Relaxed structures from a DFT study of AlMe2Cl adsorbed on Si0.5Ge0.5(100)-(2×1), with one H on each dimer atom

They can include metastable forms and reference structures, such as a clean host or a free molecule. Learned potentials proposed many of the starting structures, and made any amorphous part.

A slab (AlC2ClGe28H30Si28), relaxed in r2SCAN+rVV10 with the first 32 atoms held:
90
Lattice="11.0667 0 0 0 11.0667 0 0 0 32" pbc="T T F"
H 3.598 0.842 5.015
H 9.121 0.841 5.006
H 4.704 1.916 5.021
H 10.257 1.954 5.036
H 0.807 3.582 5.037
H 6.372 3.599 5.017
H 1.93 4.685 5.029
H 7.483 4.721 5.046
H 9.133 6.326 5.044
H 3.584 6.371 5
H 4.724 7.489 5.036
H 10.237 7.505 5.044
H 0.831 9.102 5.049
H 6.342 9.119 5.042
H 1.928 10.234 5.017
H 7.467 10.225 5.018
Ge 2.767 0 5.959
Ge 8.3 0 5.959
Si 0 2.767 5.959
Ge 5.533 2.767 5.959
Ge 2.767 5.533 5.959
Si 8.3 5.533 5.959
Si 0 8.3 5.959
Si 5.533 8.3 5.959
Si 1.383 1.383 7.343
Ge 6.917 1.383 7.343
Si 4.15 4.15 7.343
Ge 9.683 4.15 7.343
Si 1.383 6.917 7.343
Si 6.917 6.917 7.343
Ge 4.15 9.683 7.343
Ge 9.683 9.683 7.343
Si 2.725 2.805 8.673
Si 0.049 5.512 8.702
Ge 5.534 5.534 8.722
Ge 2.751 8.28 8.742
Si 8.259 8.304 8.687
Si 5.552 11.047 8.714
Ge 11.063 0.045 8.762
Ge 8.333 2.739 8.788
Ge 4.118 1.382 9.983
Ge 9.668 6.904 9.985
Si 1.364 4.122 10.13
Si 6.933 4.161 10.061
Si 1.392 9.702 10.059
Si 9.711 1.394 10.234
Ge 4.163 6.922 10.219
Ge 6.915 9.673 10.168
Ge 5.536 2.769 11.366
Si 8.279 5.548 11.352
Ge 11.043 8.334 11.37
Si 2.768 11.058 11.355
Si 0.041 2.752 11.581
Ge 2.721 5.491 11.601
Si 5.542 8.316 11.63
Ge 8.351 11.052 11.654
Si 1.459 1.278 12.831
Ge 9.655 4.251 12.843
Si 6.995 6.857 12.833
Si 4.087 9.777 12.828
Ge 6.81 1.407 12.944
Ge 4.207 4.072 12.931
Ge 1.286 6.983 12.913
Si 9.786 9.608 12.946
Si 4.971 0.454 14.131
Ge 3.25 2.183 14.15
Ge 7.732 3.365 14.061
Si 6.026 5.114 14.084
Si 10.528 6.06 14.137
Ge 8.796 7.779 14.135
Ge 2.285 8.857 14.106
Si 0.538 10.569 14.086
H 5.299 0.036 15.521
H 11.042 2.553 15.513
H 5.726 5.484 15.498
H 10.874 5.658 15.53
H 2.691 8.508 15.547
H 0.263 10.95 15.494
H 2.828 2.54 15.581
H 8.075 3.146 15.592
H 8.361 8.109 15.566
Cl 8.378 0.104 15.997
C 10.762 2.564 16.572
Al 8.915 2.006 16.855
H 10.937 3.576 16.947
H 0.396 1.899 17.086
H 6.724 2.379 18.13
C 7.78 2.572 18.331
H 7.892 3.636 18.554
H 8.037 2.022 19.242

A slab (AlC2ClGe28H30Si28), relaxed in r2SCAN+rVV10 with the first 32 atoms held:
90
Lattice="11.0667 0 0 0 11.0667 0 0 0 32" pbc="T T F"
H 3.598 0.842 5.015
H 9.121 0.841 5.006
H 4.704 1.916 5.021
H 10.257 1.954 5.036
H 0.807 3.582 5.037
H 6.372 3.599 5.017
H 1.93 4.685 5.029
H 7.483 4.721 5.046
H 9.133 6.326 5.044
H 3.584 6.371 5
H 4.724 7.489 5.036
H 10.237 7.505 5.044
H 0.831 9.102 5.049
H 6.342 9.119 5.042
H 1.928 10.234 5.017
H 7.467 10.225 5.018
Ge 2.767 0 5.959
Ge 8.3 0 5.959
Si 0 2.767 5.959
Ge 5.533 2.767 5.959
Ge 2.767 5.533 5.959
Si 8.3 5.533 5.959
Si 0 8.3 5.959
Si 5.533 8.3 5.959
Si 1.383 1.383 7.343
Ge 6.917 1.383 7.343
Si 4.15 4.15 7.343
Ge 9.683 4.15 7.343
Si 1.383 6.917 7.343
Si 6.917 6.917 7.343
Ge 4.15 9.683 7.343
Ge 9.683 9.683 7.343
Si 2.724 2.808 8.676
Si 0.051 5.513 8.704
Ge 5.531 5.533 8.72
Ge 2.753 8.278 8.74
Si 8.26 8.302 8.689
Si 5.549 11.046 8.716
Ge 11.065 0.046 8.759
Ge 8.332 2.742 8.785
Ge 4.118 1.385 9.986
Ge 9.667 6.9 9.988
Si 1.371 4.13 10.14
Si 6.934 4.164 10.058
Si 1.392 9.698 10.055
Si 9.718 1.403 10.225
Ge 4.155 6.913 10.22
Ge 6.906 9.664 10.168
Ge 5.535 2.779 11.366
Si 8.28 5.542 11.355
Ge 11.06 8.317 11.367
Si 2.768 11.052 11.353
Si 0.032 2.774 11.582
Ge 2.719 5.499 11.631
Si 5.533 8.295 11.632
Ge 8.348 11.06 11.624
Si 1.437 1.275 12.816
Si 6.985 6.836 12.836
Si 4.076 9.757 12.828
Ge 6.847 1.442 12.919
Ge 9.632 4.247 12.859
Si 9.781 9.611 12.9
Ge 4.244 4.107 12.957
Ge 1.279 6.986 12.956
Ge 3.306 2.141 14.05
Si 5.033 0.42 14.085
Si 6.088 5.079 14.132
Si 10.498 6.071 14.147
Ge 8.781 7.799 14.105
Ge 2.268 8.876 14.137
Si 0.507 10.581 14.076
Ge 7.786 3.319 14.164
H 5.34 0.048 15.496
H 11.062 2.996 15.546
H 5.766 5.492 15.525
H 8.349 8.176 15.53
H 0.157 10.995 15.465
H 2.934 2.366 15.571
H 8.192 2.964 15.602
H 10.775 5.698 15.557
H 2.674 8.564 15.582
Cl 2.679 5.428 15.998
C 0.289 2.98 16.601
Al 2.143 3.526 16.857
H 0.113 1.969 16.975
H 10.666 3.648 17.126
H 4.359 3.122 18.076
C 3.306 2.942 18.304
H 3.186 1.88 18.528
H 3.08 3.495 19.222

A slab (AlC2ClGe28H30Si28), relaxed in r2SCAN+rVV10 with the first 32 atoms held:
90
Lattice="11.0667 0 0 0 11.0667 0 0 0 32" pbc="T T F"
H 3.598 0.842 5.015
H 9.121 0.841 5.006
H 4.704 1.916 5.021
H 10.257 1.954 5.036
H 0.807 3.582 5.037
H 6.372 3.599 5.017
H 1.93 4.685 5.029
H 7.483 4.721 5.046
H 9.133 6.326 5.044
H 3.584 6.371 5
H 4.724 7.489 5.036
H 10.237 7.505 5.044
H 0.831 9.102 5.049
H 6.342 9.119 5.042
H 1.928 10.234 5.017
H 7.467 10.225 5.018
Ge 2.767 0 5.959
Ge 8.3 0 5.959
Si 0 2.767 5.959
Ge 5.533 2.767 5.959
Ge 2.767 5.533 5.959
Si 8.3 5.533 5.959
Si 0 8.3 5.959
Si 5.533 8.3 5.959
Si 1.383 1.383 7.343
Ge 6.917 1.383 7.343
Si 4.15 4.15 7.343
Ge 9.683 4.15 7.343
Si 1.383 6.917 7.343
Si 6.917 6.917 7.343
Ge 4.15 9.683 7.343
Ge 9.683 9.683 7.343
Si 2.725 2.807 8.674
Si 0.052 5.513 8.703
Ge 5.533 5.534 8.722
Ge 2.754 8.277 8.743
Si 8.259 8.302 8.687
Si 5.549 11.046 8.713
Ge 11.064 0.045 8.761
Ge 8.331 2.742 8.787
Ge 4.121 1.387 9.983
Ge 9.665 6.898 9.985
Si 1.374 4.133 10.135
Si 6.931 4.163 10.062
Si 1.395 9.7 10.058
Si 9.715 1.4 10.228
Ge 4.159 6.917 10.226
Ge 6.903 9.662 10.166
Ge 5.528 2.782 11.368
Si 8.28 5.544 11.357
Ge 11.053 8.32 11.366
Si 2.768 11.061 11.353
Si 0.04 2.774 11.571
Ge 2.739 5.484 11.631
Si 5.541 8.295 11.642
Ge 8.333 11.057 11.625
Si 1.464 1.305 12.812
Ge 9.638 4.24 12.844
Si 4.103 9.788 12.831
Ge 6.828 1.435 12.92
Si 6.99 6.83 12.852
Ge 1.268 6.955 12.939
Si 9.764 9.606 12.9
Ge 4.234 4.076 12.973
Ge 2.22 8.912 14.029
Si 0.474 10.628 14.047
Si 4.996 0.469 14.115
Ge 7.795 3.307 14.144
Si 6.091 5.056 14.124
Ge 8.79 7.788 14.125
Ge 3.255 2.18 14.157
Si 10.501 6.048 14.155
H 5.354 0.052 15.501
H 5.805 5.436 15.531
H 0.172 10.999 15.461
H 2.821 2.494 15.593
H 8.209 2.957 15.582
H 10.815 5.648 15.553
H 5.507 8.104 15.581
H 8.366 8.171 15.55
H 2.567 8.688 15.557
Cl 2.831 5.636 16.008
C 5.204 8.098 16.633
Al 3.349 7.543 16.864
H 5.372 9.103 17.029
H 5.892 7.423 17.151
H 1.115 7.955 18.049
C 2.165 8.13 18.293
H 2.286 9.192 18.52
H 2.375 7.577 19.215

A slab (AlC2ClGe28H30Si28), relaxed in r2SCAN+rVV10 with the first 32 atoms held:
90
Lattice="11.0667 0 0 0 11.0667 0 0 0 32" pbc="T T F"
H 3.598 0.842 5.015
H 9.121 0.841 5.006
H 4.704 1.916 5.021
H 10.257 1.954 5.036
H 0.807 3.582 5.037
H 6.372 3.599 5.017
H 1.93 4.685 5.029
H 7.483 4.721 5.046
H 9.133 6.326 5.044
H 3.584 6.371 5
H 4.724 7.489 5.036
H 10.237 7.505 5.044
H 0.831 9.102 5.049
H 6.342 9.119 5.042
H 1.928 10.234 5.017
H 7.467 10.225 5.018
Ge 2.767 0 5.959
Ge 8.3 0 5.959
Si 0 2.767 5.959
Ge 5.533 2.767 5.959
Ge 2.767 5.533 5.959
Si 8.3 5.533 5.959
Si 0 8.3 5.959
Si 5.533 8.3 5.959
Si 1.383 1.383 7.343
Ge 6.917 1.383 7.343
Si 4.15 4.15 7.343
Ge 9.683 4.15 7.343
Si 1.383 6.917 7.343
Si 6.917 6.917 7.343
Ge 4.15 9.683 7.343
Ge 9.683 9.683 7.343
Si 2.725 2.807 8.673
Si 0.052 5.513 8.703
Ge 5.533 5.534 8.722
Ge 2.754 8.277 8.743
Si 8.259 8.302 8.687
Si 5.549 11.046 8.713
Ge 11.064 0.045 8.761
Ge 8.331 2.742 8.787
Ge 4.121 1.387 9.982
Ge 9.665 6.898 9.985
Si 1.375 4.133 10.134
Si 6.931 4.163 10.062
Si 1.395 9.7 10.058
Si 9.715 1.401 10.228
Ge 4.158 6.917 10.225
Ge 6.903 9.662 10.165
Ge 5.528 2.782 11.368
Si 8.28 5.544 11.356
Ge 11.054 8.32 11.366
Si 2.768 11.061 11.352
Si 0.04 2.774 11.571
Ge 2.739 5.484 11.631
Si 5.541 8.295 11.642
Ge 8.333 11.057 11.624
Si 1.464 1.306 12.812
Ge 9.638 4.24 12.843
Si 4.103 9.788 12.831
Ge 6.828 1.434 12.92
Si 6.99 6.83 12.852
Ge 1.267 6.955 12.939
Si 9.764 9.606 12.899
Ge 4.234 4.076 12.973
Ge 2.22 8.913 14.027
Si 0.474 10.629 14.046
Si 4.996 0.469 14.115
Ge 7.795 3.306 14.143
Si 6.092 5.055 14.124
Ge 8.79 7.788 14.125
Ge 3.255 2.18 14.157
Si 10.5 6.048 14.155
H 5.354 0.052 15.5
H 5.806 5.436 15.53
H 8.367 8.171 15.55
H 0.172 10.999 15.46
H 2.82 2.493 15.593
H 8.21 2.957 15.581
H 10.814 5.647 15.553
H 5.504 8.12 15.562
H 2.566 8.689 15.555
Cl 2.835 5.637 15.997
C 5.209 8.101 16.617
Al 3.355 7.544 16.854
H 5.38 9.102 17.022
H 5.901 7.42 17.122
H 1.128 7.938 18.059
C 2.179 8.128 18.29
H 2.29 9.194 18.504
H 2.405 7.588 19.215
